Relaxed crystal structures

BaMg4Si3 (P4/mmm), relaxed in PBE:
{"group": "P4/mmm", "cell": {"a": 4.623, "c": 8.6}, "sites": [["Ba", "1a", 0, 0, 0], ["Mg", "4i", 0, 0.5, 0.3173], ["Si", "1b", 0, 0, 0.5], ["Si", "2h", 0.5, 0.5, 0.1418]]}

BaMg2Ge2 (I4/mmm), relaxed in PBE:
{"group": "I4/mmm", "cell": {"a": 4.685, "c": 11.487}, "sites": [["Ba", "2a", 0, 0, 0], ["Mg", "4d", 0, 0.5, 0.25], ["Ge", "4e", 0, 0, 0.3843]]}

BaMg2Pt (Cmcm), relaxed in PBE:
{"group": "Cmcm", "cell": {"a": 4.442, "b": 11.845, "c": 8.225}, "sites": [["Ba", "4c", 0, 0.4508, 0.25], ["Pt", "4c", 0, 0.7284, 0.25], ["Mg", "8f", 0, 0.1751, 0.0625]]}

BaMg2Au2 (I4/mmm), relaxed in PBE:
{"group": "I4/mmm", "cell": {"a": 4.505, "c": 12.727}, "sites": [["Ba", "2a", 0, 0, 0], ["Mg", "4d", 0, 0.5, 0.25], ["Au", "4e", 0, 0, 0.3804]]}

BaMg2Ag2 (I4/mmm), relaxed in PBE:
{"group": "I4/mmm", "cell": {"a": 4.596, "c": 12.833}, "sites": [["Ba", "2a", 0, 0, 0], ["Mg", "4d", 0, 0.5, 0.25], ["Ag", "4e", 0, 0, 0.3846]]}

BaMg2Ag (Cmcm), relaxed in PBE:
{"group": "Cmcm", "cell": {"a": 4.625, "b": 11.871, "c": 8.614}, "sites": [["Ba", "4c", 0, 0.4478, 0.25], ["Ag", "4c", 0, 0.7279, 0.25], ["Mg", "8f", 0, 0.1654, 0.0591]]}

BaMg2Cu2 (I4/mmm), relaxed in PBE:
{"group": "I4/mmm", "cell": {"a": 4.435, "c": 12.187}, "sites": [["Ba", "2a", 0, 0, 0], ["Mg", "4d", 0, 0.5, 0.25], ["Cu", "4e", 0, 0, 0.392]]}

BaMgAu (Pnma), relaxed in PBE:
{"group": "Pnma", "cell": {"a": 8.064, "b": 4.659, "c": 9.561}, "sites": [["Ba", "4c", 0.0344, 0.25, 0.6805], ["Mg", "4c", 0.132, 0.25, 0.0516], ["Au", "4c", 0.2837, 0.25, 0.3911]]}

BaMgPt (Pnma), relaxed in PBE:
{"group": "Pnma", "cell": {"a": 7.854, "b": 4.539, "c": 9.096}, "sites": [["Ba", "4c", 0.0302, 0.25, 0.6788], ["Mg", "4c", 0.1308, 0.25, 0.0539], ["Pt", "4c", 0.2862, 0.25, 0.3903]]}

BaMg2Ag2 (P4/nmm), relaxed in PBE:
{"group": "P4/nmm", "origin": 2, "cell": {"a": 5.035, "c": 10.754}, "sites": [["Ba", "2c", 0.25, 0.25, 0.7387], ["Mg", "2a", 0.75, 0.25, 0], ["Mg", "2c", 0.25, 0.25, 0.3842], ["Ag", "2b", 0.75, 0.25, 0.5], ["Ag", "2c", 0.25, 0.25, 0.1237]]}
